Relaxed structures from a DFT study of SiCl2CH3 adsorbed on Ni-terminated δ-Ni2Si(100) (axes b < a < c)

They can include metastable forms and reference structures, such as a clean host or a free molecule. Learned potentials proposed many of the starting structures, and made any amorphous part.

A slab (CCl2H3Ni48Si25), relaxed in rev-vdW-DF2 with the first 32 atoms held:
79
Lattice="10.2355 0 0 -0.551 10.2207 0 0 0 25" pbc="T T F"
Ni 0.311 1.679 6
Ni 7.85 4.234 6
Ni 5.154 6.789 6
Ni 2.457 9.344 6
Ni 4.737 0.949 6.646
Ni 2.041 3.504 6.646
Ni 9.58 6.059 6.646
Ni 6.883 8.614 6.646
Si 9.008 0.055 6.872
Si 6.311 2.61 6.872
Si 3.615 5.165 6.872
Si 0.918 7.72 6.872
Si 2.542 1.332 7.232
Si -0.155 3.887 7.232
Si 7.384 6.443 7.232
Si 4.687 8.998 7.232
Ni 8.507 2.226 7.459
Ni 5.81 4.782 7.459
Ni 3.114 7.337 7.459
Ni 0.417 9.892 7.459
Ni 6.777 0.401 8.104
Ni 4.081 2.956 8.104
Ni 1.384 5.511 8.104
Ni 8.923 8.067 8.104
Ni 0.762 2.154 8.508
Ni 8.3 4.709 8.508
Ni 5.604 7.264 8.508
Ni 2.907 9.819 8.508
Ni 9.268 0.329 9.154
Ni 6.571 2.884 9.154
Ni 3.874 5.439 9.154
Ni 1.178 7.994 9.154
Si 4.997 1.222 9.322
Si 2.293 3.781 9.336
Si 9.839 6.333 9.34
Si 7.146 8.881 9.336
Si 8.737 2.466 9.778
Si 6.037 5.024 9.778
Si 3.34 7.576 9.785
Si 0.643 10.131 9.784
Ni 2.784 1.579 9.912
Ni 0.079 4.138 9.927
Ni 7.621 6.689 9.927
Ni 4.921 9.252 9.912
Ni 1.803 5.96 10.538
Ni 9.348 8.509 10.538
Ni 7.216 0.814 10.582
Ni 4.47 3.417 10.582
Ni 0.356 1.726 11.036
Ni 7.899 4.286 11.041
Ni 5.199 6.836 11.036
Ni 2.478 9.366 11.053
Ni 4.708 0.917 11.563
Ni 2.034 3.482 11.577
Ni 9.572 6.051 11.57
Ni 6.861 8.607 11.577
Si 6.308 2.607 11.944
Si 2.493 1.323 12.203
Ni 8.512 2.2 12.218
Ni 5.784 4.785 12.219
Si 3.54 5.085 12.231
Ni 3.096 7.298 12.234
Si 4.681 8.948 12.203
Ni 0.379 9.872 12.234
Si 8.381 10.196 12.231
Si -0.159 3.885 12.26
Si 7.382 6.438 12.26
Si 0.864 7.663 12.287
Ni 1.349 5.484 12.899
Ni 8.897 8.03 12.899
Ni 6.657 0.432 12.987
Ni 4.119 2.837 12.987
Si 4.788 1.001 14.235
H 2.636 0.007 14.982
H 3.396 9.017 15.011
C 3.145 10.065 15.227
Cl 6.76 0.681 15.252
Cl 4.356 2.952 15.252
H 3.854 0.042 16.297

A slab (CCl2H3Ni48Si25), relaxed in rev-vdW-DF2 with the first 32 atoms held:
79
Lattice="10.2355 0 0 -0.551 10.2207 0 0 0 25" pbc="T T F"
Ni 0.311 1.679 6
Ni 7.85 4.234 6
Ni 5.154 6.789 6
Ni 2.457 9.344 6
Ni 4.737 0.949 6.646
Ni 2.041 3.504 6.646
Ni 9.58 6.059 6.646
Ni 6.883 8.614 6.646
Si 9.008 0.055 6.872
Si 6.311 2.61 6.872
Si 3.615 5.165 6.872
Si 0.918 7.72 6.872
Si 2.542 1.332 7.232
Si -0.155 3.887 7.232
Si 7.384 6.443 7.232
Si 4.687 8.998 7.232
Ni 8.507 2.226 7.459
Ni 5.81 4.782 7.459
Ni 3.114 7.337 7.459
Ni 0.417 9.892 7.459
Ni 6.777 0.401 8.104
Ni 4.081 2.956 8.104
Ni 1.384 5.511 8.104
Ni 8.923 8.067 8.104
Ni 0.762 2.154 8.508
Ni 8.3 4.709 8.508
Ni 5.604 7.264 8.508
Ni 2.907 9.819 8.508
Ni 9.268 0.329 9.154
Ni 6.571 2.884 9.154
Ni 3.874 5.439 9.154
Ni 1.178 7.994 9.154
Si 2.298 3.762 9.294
Si 9.827 6.343 9.314
Si 5.001 1.209 9.365
Si 7.136 8.895 9.357
Si 3.353 7.592 9.741
Si 8.738 2.469 9.785
Si 6.055 5.024 9.772
Si 0.655 10.131 9.799
Ni 2.775 1.564 9.943
Ni 0.089 4.154 9.881
Ni 7.616 6.701 9.932
Ni 4.92 9.248 9.966
Ni 7.203 0.847 10.541
Ni 4.537 3.342 10.543
Ni 9.328 8.536 10.534
Ni 1.794 6.019 10.594
Ni 0.348 1.738 11.047
Ni 7.931 4.292 11.037
Ni 5.157 6.84 11.033
Ni 2.501 9.263 11.104
Ni 2.005 3.5 11.523
Ni 9.59 6.067 11.546
Ni 4.671 0.921 11.615
Ni 6.862 8.591 11.592
Si 3.593 5.113 11.845
Ni 8.471 2.212 12.228
Si 6.227 2.516 12.226
Si -0.175 3.883 12.19
Ni 5.838 4.768 12.169
Si 0.892 7.686 12.202
Ni 0.393 9.902 12.219
Si 2.529 1.37 12.293
Si 7.401 6.445 12.267
Si 4.656 8.957 12.308
Si 8.383 10.216 12.285
Ni 3.129 7.221 12.487
Ni 6.728 0.358 12.896
Ni 8.923 8.045 12.888
Ni 4.049 3.044 12.951
Ni 1.35 5.468 12.992
Si 3.069 6.182 14.505
Cl 4.188 4.305 14.936
Cl 1.128 5.448 15.283
H 4.71 7.553 15.713
C 3.665 7.269 15.909
H 3.054 8.184 15.931
H 3.597 6.754 16.878

A slab (CCl2H3Ni48Si25), relaxed in rev-vdW-DF2 with the first 32 atoms held:
79
Lattice="10.2355 0 0 -0.551 10.2207 0 0 0 25" pbc="T T F"
Ni 0.311 1.679 6
Ni 7.85 4.234 6
Ni 5.154 6.789 6
Ni 2.457 9.344 6
Ni 4.737 0.949 6.646
Ni 2.041 3.504 6.646
Ni 9.58 6.059 6.646
Ni 6.883 8.614 6.646
Si 9.008 0.055 6.872
Si 6.311 2.61 6.872
Si 3.615 5.165 6.872
Si 0.918 7.72 6.872
Si 2.542 1.332 7.232
Si -0.155 3.887 7.232
Si 7.384 6.443 7.232
Si 4.687 8.998 7.232
Ni 8.507 2.226 7.459
Ni 5.81 4.782 7.459
Ni 3.114 7.337 7.459
Ni 0.417 9.892 7.459
Ni 6.777 0.401 8.104
Ni 4.081 2.956 8.104
Ni 1.384 5.511 8.104
Ni 8.923 8.067 8.104
Ni 0.762 2.154 8.508
Ni 8.3 4.709 8.508
Ni 5.604 7.264 8.508
Ni 2.907 9.819 8.508
Ni 9.268 0.329 9.154
Ni 6.571 2.884 9.154
Ni 3.874 5.439 9.154
Ni 1.178 7.994 9.154
Si 4.991 1.228 9.325
Si 7.148 8.882 9.323
Si 2.292 3.783 9.355
Si 9.844 6.325 9.359
Si 8.74 2.472 9.764
Si 6.035 5.032 9.784
Si 3.343 7.579 9.79
Si 0.654 10.129 9.785
Ni 2.773 1.583 9.928
Ni 7.622 6.686 9.931
Ni 4.935 9.259 9.902
Ni 0.076 4.13 9.952
Ni 4.477 3.417 10.528
Ni 1.806 5.957 10.542
Ni 9.364 8.485 10.531
Ni 7.219 0.872 10.608
Ni 0.31 1.698 11.036
Ni 7.87 4.229 11.039
Ni 5.194 6.856 11.046
Ni 2.522 9.391 11.045
Ni 4.736 0.928 11.556
Ni 2.003 3.463 11.588
Ni 9.537 6.014 11.592
Ni 6.861 8.613 11.553
Si 6.247 2.569 12.139
Si 8.421 10.211 12.124
Ni 5.762 4.779 12.204
Ni 3.09 7.314 12.23
Si 4.686 8.997 12.228
Ni 0.419 9.843 12.207
Si 2.531 1.311 12.26
Si -0.183 3.848 12.294
Si 3.523 5.091 12.288
Si 7.358 6.432 12.262
Si 0.846 7.621 12.282
Ni 8.477 2.193 12.381
Ni 4.06 2.915 12.878
Ni 1.336 5.46 12.905
Ni 8.88 8.044 12.876
Ni 6.759 0.379 13.01
Si 8.328 2.013 14.582
H 6.745 3.797 15.236
Cl 6.907 0.474 15.295
H 8.44 4.346 15.36
Cl 10.105 1.346 15.466
C 7.756 3.506 15.558
H 7.751 3.287 16.635

A slab (CCl2H3Ni48Si25), relaxed in rev-vdW-DF2 with the first 32 atoms held:
79
Lattice="10.2355 0 0 -0.551 10.2207 0 0 0 25" pbc="T T F"
Ni 0.311 1.679 6
Ni 7.85 4.234 6
Ni 5.154 6.789 6
Ni 2.457 9.344 6
Ni 4.737 0.949 6.646
Ni 2.041 3.504 6.646
Ni 9.58 6.059 6.646
Ni 6.883 8.614 6.646
Si 9.008 0.055 6.872
Si 6.311 2.61 6.872
Si 3.615 5.165 6.872
Si 0.918 7.72 6.872
Si 2.542 1.332 7.232
Si -0.155 3.887 7.232
Si 7.384 6.443 7.232
Si 4.687 8.998 7.232
Ni 8.507 2.226 7.459
Ni 5.81 4.782 7.459
Ni 3.114 7.337 7.459
Ni 0.417 9.892 7.459
Ni 6.777 0.401 8.104
Ni 4.081 2.956 8.104
Ni 1.384 5.511 8.104
Ni 8.923 8.067 8.104
Ni 0.762 2.154 8.508
Ni 8.3 4.709 8.508
Ni 5.604 7.264 8.508
Ni 2.907 9.819 8.508
Ni 9.268 0.329 9.154
Ni 6.571 2.884 9.154
Ni 3.874 5.439 9.154
Ni 1.178 7.994 9.154
Si 2.296 3.768 9.295
Si 9.833 6.343 9.335
Si 5.004 1.214 9.352
Si 7.14 8.895 9.363
Si 6.066 5.038 9.734
Si 8.726 2.478 9.8
Si 3.351 7.586 9.762
Si 0.649 10.14 9.791
Ni 2.791 1.583 9.924
Ni 0.077 4.145 9.902
Ni 7.623 6.696 9.933
Ni 4.922 9.241 9.95
Ni 7.202 0.843 10.54
Ni 9.326 8.521 10.529
Ni 4.615 3.41 10.573
Ni 1.785 6.006 10.588
Ni 0.333 1.721 11.049
Ni 5.179 6.761 11.015
Ni 7.785 4.276 11.102
Ni 2.48 9.32 11.058
Ni 1.992 3.473 11.513
Ni 4.697 0.912 11.585
Ni 9.575 6.017 11.572
Ni 6.836 8.568 11.594
Si 3.575 5.088 11.89
Si 2.504 1.297 12.248
Ni 8.47 2.2 12.236
Si -0.179 3.87 12.223
Si 7.378 6.413 12.25
Si 0.855 7.654 12.21
Ni 0.365 9.866 12.215
Si 6.228 2.548 12.26
Si 4.652 8.961 12.29
Si 8.361 10.196 12.295
Ni 3.11 7.272 12.358
Ni 5.76 4.788 12.553
Ni 6.717 0.361 12.897
Ni 3.986 2.929 12.86
Ni 8.895 8.019 12.879
Ni 1.406 5.442 12.988
Si 3.282 6.661 14.458
Cl 5.109 5.496 14.823
Cl 1.801 5.233 15.255
H 4.131 8.636 15.654
C 3.304 7.933 15.832
H 2.357 8.493 15.81
H 3.425 7.463 16.819

A slab (CCl2H3Ni48Si25), relaxed in rev-vdW-DF2 with the first 32 atoms held:
79
Lattice="10.2355 0 0 -0.551 10.2207 0 0 0 25" pbc="T T F"
Ni 0.311 1.679 6
Ni 7.85 4.234 6
Ni 5.154 6.789 6
Ni 2.457 9.344 6
Ni 4.737 0.949 6.646
Ni 2.041 3.504 6.646
Ni 9.58 6.059 6.646
Ni 6.883 8.614 6.646
Si 9.008 0.055 6.872
Si 6.311 2.61 6.872
Si 3.615 5.165 6.872
Si 0.918 7.72 6.872
Si 2.542 1.332 7.232
Si -0.155 3.887 7.232
Si 7.384 6.443 7.232
Si 4.687 8.998 7.232
Ni 8.507 2.226 7.459
Ni 5.81 4.782 7.459
Ni 3.114 7.337 7.459
Ni 0.417 9.892 7.459
Ni 6.777 0.401 8.104
Ni 4.081 2.956 8.104
Ni 1.384 5.511 8.104
Ni 8.923 8.067 8.104
Ni 0.762 2.154 8.508
Ni 8.3 4.709 8.508
Ni 5.604 7.264 8.508
Ni 2.907 9.819 8.508
Ni 9.268 0.329 9.154
Ni 6.571 2.884 9.154
Ni 3.874 5.439 9.154
Ni 1.178 7.994 9.154
Si 4.997 1.224 9.34
Si 2.293 3.78 9.334
Si 9.839 6.332 9.339
Si 7.147 8.882 9.333
Si 8.736 2.465 9.778
Si 6.038 5.025 9.775
Si 3.339 7.579 9.784
Si 0.643 10.131 9.783
Ni 2.783 1.579 9.919
Ni 0.079 4.136 9.929
Ni 7.62 6.69 9.927
Ni 4.923 9.254 9.909
Ni 1.804 5.963 10.536
Ni 9.351 8.507 10.537
Ni 7.211 0.819 10.584
Ni 4.479 3.409 10.578
Ni 0.355 1.722 11.037
Ni 7.897 4.284 11.04
Ni 5.192 6.835 11.036
Ni 2.483 9.377 11.045
Ni 4.706 0.918 11.596
Ni 2.028 3.485 11.572
Ni 9.569 6.047 11.569
Ni 6.861 8.603 11.571
Si 6.304 2.604 11.976
Si 2.491 1.329 12.22
Ni 8.511 2.2 12.217
Ni 5.782 4.784 12.213
Si 3.54 5.102 12.207
Ni 3.088 7.309 12.236
Si 4.681 8.947 12.2
Ni 0.385 9.87 12.234
Si 8.387 10.197 12.214
Si -0.163 3.884 12.262
Si 7.378 6.435 12.26
Si 0.856 7.659 12.277
Ni 1.349 5.482 12.895
Ni 8.893 8.03 12.895
Ni 6.67 0.417 12.99
Ni 4.079 2.889 12.973
Si 4.872 1.1 14.224
H 3.994 3.598 14.691
Cl 3.051 9.927 15.133
C 4.551 2.74 15.177
Cl 6.812 0.546 15.257
H 5.5 3.159 15.53
H 3.905 2.457 16.02
